Relaxed structures: I41/a SrWO4(112) on R-3m KPrTe2(0001)

2 cells of SrWO4(112) on 6 of KPrTe2(0001), with [1-10] along [1-100]; the film is strained by +4.8% and −1.5% in the plane and −0.6% along its normal. The learned potential PET-MAD placed the film on the substrate, for up to three pairs of terminations. DFT then relaxed up to 6 Å on each side of the interface, with the rest of the substrate held and the rest of the film rigid, and the same atoms of each slab alone.

The interface (18 K, 96 O, 18 Pr, 24 Sr, 36 Te and 24 W atoms), relaxed in r2SCAN+rVV10:
216
Lattice="-6.9392 -4.0064 0 6.9392 -12.0191 0 0 0 60.48" pbc="T T F"
K 2.289 -12.036 7.774
K -0.024 -8.029 7.774
K -2.337 -4.023 7.774
Te -0.02 -13.369 9.714
Te -2.334 -9.363 9.714
Te 2.333 -9.339 9.687
Te -4.647 -5.356 9.714
Te 0.02 -5.332 9.687
Te -2.293 -1.326 9.687
Pr -0.021 -10.697 11.514
Pr 4.644 -10.678 11.504
Pr -2.334 -6.691 11.514
Pr 2.331 -6.671 11.504
Pr -4.647 -2.685 11.514
Pr 0.018 -2.665 11.504
Te 2.313 -12.019 13.308
Te 0 -8.013 13.308
Te 4.626 -8.013 13.308
Te -2.313 -4.006 13.308
Te 2.313 -4.006 13.308
Te 0 0 13.308
K 0 -13.354 15.584
K -2.313 -9.348 15.584
K 2.313 -9.348 15.584
K -4.626 -5.342 15.584
K 0 -5.342 15.584
K -2.313 -1.335 15.584
Te 0 -10.684 17.86
Te 4.626 -10.684 17.86
Te -2.313 -6.677 17.86
Te 2.313 -6.677 17.86
Te -4.626 -2.671 17.86
Te 0 -2.671 17.86
Pr 2.313 -12.019 19.644
Pr 0 -8.013 19.644
Pr 4.626 -8.013 19.644
Pr -2.313 -4.006 19.644
Pr 2.313 -4.006 19.644
Pr 0 0 19.644
Te 0 -13.354 21.428
Te -2.313 -9.348 21.428
Te 2.313 -9.348 21.428
Te -4.626 -5.342 21.428
Te 0 -5.342 21.428
Te -2.313 -1.335 21.428
K 0 -10.684 23.704
K 4.626 -10.684 23.704
K -2.313 -6.677 23.704
K 2.313 -6.677 23.704
K -4.626 -2.671 23.704
K 0 -2.671 23.704
Te 2.313 -12.019 25.98
Te 0 -8.013 25.98
Te 4.626 -8.013 25.98
Te -2.313 -4.006 25.98
Te 2.313 -4.006 25.98
Te 0 0 25.98
Pr -0.024 -13.358 27.77
Pr -2.294 -9.358 27.757
Pr 2.339 -9.35 27.807
Pr -4.661 -5.359 27.752
Pr 0.015 -5.32 27.788
Pr -2.301 -1.328 27.794
Te -2.372 -6.687 29.54
Te -4.674 -2.706 29.492
Te 0.006 -10.715 29.582
Te 4.654 -10.677 29.633
Te 2.397 -6.629 29.566
Te 0.01 -2.661 29.632
K 0.041 -7.883 31.379
K -2.437 -4.035 31.535
K 2.361 -12.205 31.598
O -4.014 -2.756 33.356
O -0.704 -9 33.499
O 1.312 -11.34 34.211
O -2.16 -5.285 34.154
O 3.986 -12.282 34.398
O 0.5 -6.334 34.37
O 0.189 -3.487 34.648
O 3.637 -9.471 34.696
Sr -0.635 -13.007 35.004
W 2.865 -11.073 35.029
Sr -4.073 -6.971 34.976
W -0.595 -5.084 34.973
W -4.166 -3.11 35.038
Sr -0.758 -1.225 35.043
Sr 2.679 -7.246 35.104
O -5 -4.724 35.145
W -0.748 -9.203 35.199
O -1.572 -10.817 35.403
O 1.584 -13.946 35.687
O -1.915 -7.956 35.765
O -2.539 -2.885 35.82
O 0.924 -8.924 35.867
O 5.637 -11.077 36.396
O 2.156 -5.059 36.391
O -0.876 -5.283 36.737
O 2.608 -11.295 36.795
O 0.203 -1.508 37.342
O 3.628 -7.531 37.416
O -0.561 -12.526 37.509
O -4.018 -6.481 37.473
O -0.91 -9.695 37.899
O -4.377 -3.689 37.878
W -1.689 -11.295 38.148
W 5.332 -11.31 38.149
W -5.151 -5.278 38.149
W 1.853 -5.287 38.145
Sr 1.825 -13.289 38.156
Sr 1.828 -9.312 38.199
Sr -1.645 -7.262 38.172
Sr -1.644 -3.305 38.164
O 4.555 -12.903 38.371
O 1.063 -6.873 38.373
O 4.231 -10.082 38.832
O 0.75 -4.05 38.811
O -0.036 -15.145 38.994
O -3.523 -9.103 38.999
O 1.124 -11.284 39.581
O -2.345 -5.275 39.581
O -1.885 -11.502 39.912
O -5.355 -5.492 39.912
O 2.73 -13.69 40.496
O -0.74 -7.681 40.496
O 1.974 -8.714 40.671
O -1.496 -2.704 40.671
O 5.052 -11.927 41.118
O 1.583 -5.918 41.118
Sr 0.845 -15.521 41.348
W 4.299 -13.522 41.346
W 0.856 -11.502 41.338
Sr -2.625 -9.512 41.348
Sr 4.311 -9.503 41.336
W 0.829 -7.512 41.346
W -2.614 -5.493 41.338
Sr 0.842 -3.493 41.336
O 0.1 -13.096 41.572
O -3.37 -7.087 41.572
O -0.283 -10.296 42.012
O -3.753 -4.286 42.012
O 2.422 -11.336 42.191
O -1.047 -5.326 42.191
O 3.573 -7.513 42.773
O 0.103 -1.504 42.773
O 0.564 -7.731 43.104
O -2.906 -1.721 43.104
O 5.179 -9.919 43.688
O 1.709 -3.91 43.688
O 0.953 -14.959 43.863
O -2.517 -8.949 43.863
O 0.562 -12.162 44.309
O -2.908 -6.153 44.309
W -0.192 -13.757 44.538
Sr 3.294 -11.75 44.54
Sr -0.179 -9.738 44.527
W -3.661 -7.748 44.538
W 3.305 -7.731 44.53
Sr -0.176 -5.741 44.54
Sr -3.648 -3.728 44.527
W -0.165 -1.722 44.53
O 2.549 -9.325 44.764
O -0.921 -3.316 44.764
O 5.635 -12.534 45.204
O 2.166 -6.525 45.204
O -2.068 -11.571 45.383
O -5.537 -5.562 45.383
O 2.552 -13.758 45.964
O -0.917 -7.749 45.964
O -0.457 -13.976 46.296
O -3.927 -7.966 46.296
O 0.689 -10.155 46.88
O -2.781 -4.145 46.88
O 3.365 -11.191 47.055
O -0.105 -5.182 47.055
O 3.031 -8.375 47.548
O -0.439 -2.365 47.548
W 2.325 -13.981 47.717
Sr 5.778 -11.94 47.716
W 2.252 -9.973 47.736
W -1.145 -7.972 47.717
Sr 2.308 -5.931 47.716
W -1.217 -3.964 47.736
Sr -1.203 -11.996 47.756
Sr -4.672 -5.987 47.756
O -1.912 -9.563 47.961
O -5.381 -3.554 47.961
O 1.181 -12.786 48.388
O -2.289 -6.777 48.388
O 3.91 -13.733 48.51
O 0.441 -7.723 48.51
O 4.976 -10.01 49.143
O 1.506 -4.001 49.143
O 1.925 -10.217 49.478
O -1.545 -4.208 49.478
O 3.212 -6.328 50.091
O -0.258 -0.319 50.091
O -0.936 -11.316 50.209
O -4.405 -5.307 50.209
O 2.247 -14.532 50.732
O -1.223 -8.523 50.732
Sr 1.256 -12.319 50.845
Sr 1.452 -8.011 50.762
Sr -2.214 -6.309 50.845
Sr -2.018 -2.001 50.762
W 4.741 -10.206 50.922
W -2.097 -10.117 50.884
W 1.272 -4.196 50.922
W -5.567 -4.107 50.884
O 3.948 -11.803 51.274
O 0.479 -5.794 51.274
O 3.597 -8.991 51.496
O 0.127 -2.982 51.496
O -0.616 -13.931 51.672
O -4.086 -7.922 51.672
O -2.209 -10.43 52.566
O -5.678 -4.421 52.566

The strained slab of I41/a SrWO4(112) alone (96 O, 24 Sr and 24 W atoms), relaxed in r2SCAN+rVV10:
144
Lattice="-6.9392 -4.0064 0 6.9392 -12.0191 0 0 0 33.6" pbc="T T F"
O -0.613 -8.854 7.19
O -4.083 -2.845 7.19
O 1.277 -11.34 8.072
O -2.193 -5.331 8.072
O 3.989 -12.299 8.249
O 0.519 -6.289 8.249
O 3.636 -9.478 8.465
O 0.166 -3.469 8.465
W 2.857 -11.078 8.83
W -0.613 -5.068 8.83
Sr -0.593 -12.966 8.895
W -0.71 -9.155 8.874
Sr -4.063 -6.957 8.895
W -4.179 -3.145 8.874
O -1.572 -10.755 9.039
Sr 2.673 -7.255 8.97
O -5.042 -4.745 9.039
Sr -0.797 -1.246 8.97
O 1.596 -13.959 9.536
O -1.874 -7.949 9.536
O 0.924 -8.927 9.661
O -2.545 -2.917 9.66
O 5.659 -11.057 10.255
O 2.189 -5.047 10.255
O 2.629 -11.271 10.607
O -0.84 -5.261 10.607
O 3.676 -7.536 11.227
O 0.206 -1.527 11.227
O -0.526 -12.495 11.35
O -3.995 -6.486 11.35
O -0.907 -9.702 11.762
O -4.376 -3.693 11.762
Sr 1.859 -13.284 11.989
W -1.671 -11.296 12.015
W 5.333 -11.302 12
Sr 1.821 -9.329 12.025
Sr -1.61 -7.274 11.989
W -5.141 -5.286 12.015
W 1.864 -5.292 12
Sr -1.649 -3.32 12.024
O 4.557 -12.9 12.203
O 1.087 -6.89 12.203
O 4.232 -10.071 12.678
O 0.762 -4.062 12.678
O -0.042 -15.138 12.855
O -3.512 -9.129 12.855
O 1.129 -11.299 13.441
O -2.341 -5.289 13.441
O -1.881 -11.517 13.773
O -5.35 -5.507 13.773
O 2.735 -13.705 14.357
O -0.735 -7.695 14.357
O 1.979 -8.729 14.531
O -1.491 -2.719 14.531
O 5.057 -11.942 14.978
O 1.587 -5.932 14.978
W 4.303 -13.537 15.207
W 0.861 -11.517 15.199
Sr -2.62 -9.526 15.209
Sr 4.316 -9.517 15.196
W 0.834 -7.527 15.207
W -2.609 -5.507 15.199
Sr -6.09 -3.517 15.209
Sr 0.847 -3.508 15.196
O 0.105 -13.111 15.433
O -3.365 -7.101 15.433
O -0.279 -10.31 15.872
O -3.748 -4.301 15.872
O 2.427 -11.351 16.051
O -1.042 -5.341 16.051
O 3.578 -7.528 16.633
O 0.108 -1.518 16.633
O 0.568 -7.745 16.964
O -2.901 -1.736 16.964
O 5.184 -9.934 17.548
O 1.714 -3.924 17.548
O 0.958 -14.973 17.723
O -2.512 -8.964 17.723
O 0.567 -12.177 18.17
O -2.903 -6.168 18.17
W -0.187 -13.772 18.398
Sr 3.299 -11.765 18.4
Sr -0.174 -9.753 18.388
W -3.656 -7.762 18.398
W 3.31 -7.746 18.39
Sr -0.171 -5.755 18.4
Sr -3.644 -3.743 18.388
W -0.16 -1.736 18.39
O 2.554 -9.34 18.624
O -0.916 -3.33 18.624
O 5.64 -12.549 19.064
O 2.171 -6.54 19.064
O -2.063 -11.586 19.243
O -5.532 -5.576 19.243
O 2.557 -13.773 19.825
O -0.912 -7.763 19.825
O -0.452 -13.99 20.156
O -3.922 -7.981 20.156
O 0.694 -10.169 20.74
O -2.776 -4.16 20.74
O 3.37 -11.206 20.916
O -0.1 -5.197 20.916
O 3.036 -8.39 21.409
O -0.434 -2.38 21.409
W 2.33 -13.996 21.577
Sr -1.198 -12.011 21.617
Sr 5.783 -11.955 21.577
W 2.257 -9.988 21.596
W -1.14 -7.986 21.577
Sr -4.667 -6.002 21.617
Sr 2.313 -5.945 21.577
W -1.212 -3.978 21.596
O -1.907 -9.578 21.821
O -5.376 -3.569 21.821
O 1.186 -12.801 22.248
O -2.284 -6.792 22.248
O 3.915 -13.748 22.37
O 0.446 -7.738 22.37
O 4.981 -10.025 23.004
O 1.511 -4.016 23.004
O 1.93 -10.232 23.338
O -1.54 -4.222 23.338
O 3.217 -6.343 23.951
O -0.253 -0.333 23.951
O -0.931 -11.331 24.069
O -4.4 -5.322 24.069
O 2.252 -14.547 24.592
O -1.218 -8.537 24.592
Sr 1.457 -8.025 24.622
Sr -2.013 -2.016 24.622
Sr 1.261 -12.333 24.705
W -2.092 -10.131 24.744
Sr -2.209 -6.324 24.705
W -5.562 -4.122 24.744
W 4.746 -10.22 24.782
W 1.276 -4.21 24.782
O 3.953 -11.818 25.134
O 0.484 -5.808 25.134
O 3.602 -9.006 25.356
O 0.132 -2.996 25.356
O -0.612 -13.946 25.532
O -4.081 -7.937 25.532
O -2.204 -10.445 26.426
O -5.673 -4.435 26.426
